Relaxed surfaces of Ti3VGa2N2 (P3m1)

Miller indices refer to the conventional cell with roughly a = 3.0 Å, c = 13.2 Å. A slab's termination, or an adsorbate's site, needn't be the most stable one. Unless it was free, the lattice is the bulk crystal's, which may come from another functional.

A (0001) slab (4 Ga, 4 N, 6 Ti and 2 V atoms), relaxed in r2SCAN with the first 8 atoms held:
16
Lattice="2.9709 0 0 0 5.1592 0 0 0 25.6789" pbc="T T F"
Ga 0 1.717 6.084
Ga 1.485 4.296 6.084
Ti 1.485 2.578 8.255
Ti 0 5.158 8.255
N 1.485 0.859 9.428
N 0 3.439 9.428
Ti 0 1.718 10.596
Ti 1.485 4.298 10.596
Ga 0 0.002 12.758
Ga 1.485 2.582 12.758
V 0 1.708 14.842
V 1.485 4.287 14.842
N 1.485 0.852 15.928
N 0 3.431 15.928
Ti 1.485 2.562 17.03
Ti 0 5.142 17.03

A (0001) slab with F added as an adsorbate (1 F, 16 Ga, 16 N, 24 Ti and 8 V atoms, net moment 1.6 μB), relaxed in r2SCAN with the first 32 atoms held:
65
Lattice="5.9419 5.1592 0 -5.9419 5.1592 0 0 0 25.6789" pbc="T T F"
Ga 0 1.717 6.084
Ga -4.456 4.296 6.084
Ga -1.485 4.296 6.084
Ga 1.485 4.296 6.084
Ga 4.456 4.296 6.084
Ga -2.971 6.876 6.084
Ga 0 6.876 6.084
Ga 2.971 6.876 6.084
Ti -1.485 2.578 8.255
Ti 1.485 2.578 8.255
Ti -2.971 5.158 8.255
Ti 0 5.158 8.255
Ti 2.971 5.158 8.255
Ti -1.485 7.738 8.255
Ti 1.485 7.738 8.255
Ti 0 10.317 8.255
N -2.971 3.439 9.428
N 0 3.439 9.428
N 2.971 3.439 9.428
N -4.456 6.018 9.428
N -1.485 6.018 9.428
N 1.485 6.018 9.428
N 4.456 6.018 9.428
N 0 8.598 9.428
Ti 0 1.718 10.596
Ti -4.456 4.298 10.596
Ti -1.485 4.298 10.596
Ti 1.485 4.298 10.596
Ti 4.456 4.298 10.596
Ti -2.971 6.877 10.596
Ti 0 6.877 10.596
Ti 2.971 6.877 10.596
Ga -0.004 0.006 12.752
Ga -1.487 2.582 12.755
Ga 1.486 2.586 12.753
Ga -2.966 5.165 12.752
Ga 0.004 5.161 12.754
Ga 2.968 5.161 12.754
Ga -1.483 7.741 12.755
Ga 1.486 7.733 12.751
V 0.009 1.72 14.841
V -4.455 4.301 14.829
V -1.473 4.294 14.841
V 1.486 4.289 14.844
V 4.446 4.294 14.842
V -2.977 6.879 14.841
V 0.007 6.86 14.838
V 2.966 6.86 14.837
N -2.968 3.448 15.901
N 0.005 3.441 15.945
N 2.967 3.441 15.945
N -4.455 6.001 15.92
N -1.498 6.018 15.906
N 1.487 6.008 15.95
N 4.471 6.018 15.906
N -0.001 8.607 15.901
Ti -1.515 2.562 17.007
Ti 1.486 2.55 17.037
Ti -2.953 5.16 17.026
Ti -0.012 5.159 17.041
Ti 2.985 5.159 17.041
Ti 5.926 5.16 17.026
Ti -1.454 7.721 17.007
Ti 1.486 7.764 17.004
F 1.487 4.283 18.259
